Relaxed structures: Ti2Ni2Sn

Films of Ti2Ni2Sn with (100) faces were cut to different thicknesses. Each has the bulk's composition, and bare surfaces. The in-plane lattice was held at the bulk's, and all atoms relaxed.

The (100) surface of Ti2Ni2Sn (P42/mnm), 6.7 Å film, relaxed in r2SCAN:
20
Lattice="6.7658 0 0 0 6.4125 0 0 0 18.8509" pbc="T T F"
Ti 5.738 3.206 6.711
Ni 0.818 1.591 6.926
Ni 0.818 4.821 6.926
Ti 5.672 0 7.003
Sn 3.369 1.599 7.546
Sn 3.369 4.814 7.546
Ni 5.911 1.885 8.67
Ni 5.911 4.528 8.67
Ti 0.956 0 8.862
Ti 1.267 3.206 8.904
Ti 4.65 0 9.946
Ti 4.339 3.206 9.989
Ni 2.528 1.322 10.181
Ni 2.528 5.091 10.181
Sn 6.752 1.608 11.305
Sn 6.752 4.805 11.305
Ti 2.289 3.206 11.848
Ni 4.201 1.615 11.925
Ni 4.201 4.797 11.925
Ti 2.355 0 12.14

The (100) surface of Ti2Ni2Sn (P42/mnm), 6.7 Å film, relaxed in PBEsol:
20
Lattice="6.7357 0 0 0 6.3617 0 0 0 18.8509" pbc="T T F"
Ti 5.689 3.181 6.712
Ni 0.819 1.629 6.938
Ni 0.819 4.732 6.938
Ti 5.66 0 7.021
Sn 3.354 1.58 7.562
Sn 3.354 4.781 7.562
Ni 5.884 1.866 8.669
Ni 5.884 4.495 8.669
Ti 0.956 0 8.853
Ti 1.259 3.181 8.908
Ti 4.627 0 9.943
Ti 4.324 3.181 9.998
Ni 2.516 1.315 10.182
Ni 2.516 5.047 10.182
Sn 6.722 1.601 11.289
Sn 6.722 4.761 11.289
Ti 2.292 3.181 11.83
Ni 4.187 1.552 11.913
Ni 4.187 4.81 11.913
Ti 2.321 0 12.139

The (100) surface of Ti2Ni2Sn (P42/mnm), 10.1 Å film, relaxed in r2SCAN:
30
Lattice="6.7658 0 0 0 6.4125 0 0 0 22.2186" pbc="T T F"
Ti 5.75 3.206 6.672
Ni 0.824 1.597 6.915
Ni 0.824 4.816 6.915
Ti 5.679 0 6.974
Sn 3.377 1.615 7.568
Sn 3.377 4.797 7.568
Ni 5.901 1.891 8.62
Ni 5.901 4.522 8.62
Ti 0.979 0 8.835
Ti 1.301 3.206 8.897
Ti 4.589 0 9.888
Ti 4.356 3.206 10.117
Ni 2.535 1.335 10.218
Ni 2.535 5.078 10.218
Sn 0 1.634 11.109
Sn 0 4.778 11.109
Ni 4.231 1.335 12
Ni 4.231 5.078 12
Ti 2.409 3.206 12.101
Ti 2.176 0 12.331
Ti 5.465 3.206 13.322
Ti 5.786 0 13.384
Ni 0.865 1.891 13.599
Ni 0.865 4.522 13.599
Sn 3.389 1.615 14.65
Sn 3.389 4.797 14.65
Ti 1.087 0 15.245
Ni 5.942 1.597 15.304
Ni 5.942 4.816 15.304
Ti 1.015 3.206 15.546

The (100) surface of Ti2Ni2Sn (P42/mnm), 10.1 Å film, relaxed in PBEsol:
30
Lattice="6.7357 0 0 0 6.3617 0 0 0 22.2186" pbc="T T F"
Ti 5.709 3.181 6.679
Ni 0.825 1.616 6.939
Ni 0.825 4.746 6.939
Ti 5.664 0 7
Sn 3.363 1.598 7.588
Sn 3.363 4.764 7.588
Ni 5.873 1.876 8.631
Ni 5.873 4.486 8.631
Ti 0.977 0 8.84
Ti 1.294 3.181 8.908
Ti 4.577 0 9.888
Ti 4.335 3.181 10.128
Ni 2.526 1.324 10.223
Ni 2.526 5.037 10.223
Sn 0 1.62 11.109
Sn 0 4.742 11.109
Ni 4.21 1.324 11.996
Ni 4.21 5.037 11.996
Ti 2.401 3.181 12.091
Ti 2.159 0 12.331
Ti 5.441 3.181 13.31
Ti 5.759 0 13.379
Ni 0.863 1.876 13.588
Ni 0.863 4.486 13.588
Sn 3.373 1.598 14.63
Sn 3.373 4.764 14.63
Ti 1.072 0 15.218
Ni 5.911 1.616 15.28
Ni 5.911 4.746 15.28
Ti 1.026 3.181 15.539

The (100) surface of Ti2Ni2Sn (P42/mnm), 13.5 Å film, relaxed in r2SCAN:
40
Lattice="6.7658 0 0 0 6.4125 0 0 0 25.5863" pbc="T T F"
Ti 5.769 3.206 6.663
Ni 0.824 1.577 6.906
Ni 0.824 4.836 6.906
Ti 5.675 0 6.961
Sn 3.375 1.614 7.558
Sn 3.375 4.799 7.558
Ni 5.899 1.895 8.61
Ni 5.899 4.517 8.61
Ti 0.96 0 8.845
Ti 1.301 3.206 8.891
Ti 4.595 0 9.871
Ti 4.359 3.206 10.1
Ni 2.527 1.335 10.203
Ni 2.527 5.078 10.203
Sn 6.759 1.619 11.121
Sn 6.759 4.794 11.121
Ni 4.234 1.323 11.963
Ni 4.234 5.09 11.963
Ti 2.383 3.206 12.065
Ti 2.144 0 12.323
Ti 5.527 3.206 13.264
Ti 5.766 0 13.521
Ni 0.852 1.884 13.623
Ni 0.852 4.529 13.623
Sn 3.376 1.588 14.465
Sn 3.376 4.825 14.465
Ni 5.909 1.871 15.383
Ni 5.909 4.541 15.383
Ti 0.976 0 15.486
Ti 1.212 3.206 15.716
Ti 4.684 0 16.695
Ti 4.343 3.206 16.742
Ni 2.516 1.311 16.976
Ni 2.516 5.101 16.976
Sn 6.758 1.592 18.028
Sn 6.758 4.82 18.028
Ti 2.293 3.206 18.625
Ni 4.207 1.63 18.68
Ni 4.207 4.783 18.68
Ti 2.386 0 18.923

The (100) surface of Ti2Ni2Sn (P42/mnm), 13.5 Å film, relaxed in PBEsol:
40
Lattice="6.7357 0 0 0 6.3617 0 0 0 25.5863" pbc="T T F"
Ti 5.729 3.181 6.677
Ni 0.825 1.589 6.937
Ni 0.825 4.773 6.937
Ti 5.657 0 6.993
Sn 3.36 1.597 7.586
Sn 3.36 4.765 7.586
Ni 5.871 1.88 8.628
Ni 5.871 4.481 8.628
Ti 0.958 0 8.857
Ti 1.294 3.181 8.909
Ti 4.583 0 9.878
Ti 4.335 3.181 10.117
Ni 2.518 1.324 10.217
Ni 2.518 5.038 10.217
Sn 6.73 1.605 11.126
Sn 6.73 4.757 11.126
Ni 4.215 1.312 11.968
Ni 4.215 5.049 11.968
Ti 2.373 3.181 12.065
Ti 2.128 0 12.334
Ti 5.495 3.181 13.252
Ti 5.741 0 13.522
Ni 0.847 1.869 13.619
Ni 0.847 4.493 13.619
Sn 3.362 1.576 14.46
Sn 3.362 4.786 14.46
Ni 5.886 1.857 15.369
Ni 5.886 4.504 15.369
Ti 0.967 0 15.469
Ti 1.215 3.181 15.708
Ti 4.662 0 16.677
Ti 4.325 3.181 16.729
Ni 2.503 1.301 16.958
Ni 2.503 5.061 16.958
Sn 6.728 1.584 18
Sn 6.728 4.778 18
Ni 4.192 1.592 18.65
Ti 2.289 3.181 18.594
Ni 4.192 4.77 18.65
Ti 2.361 0 18.909
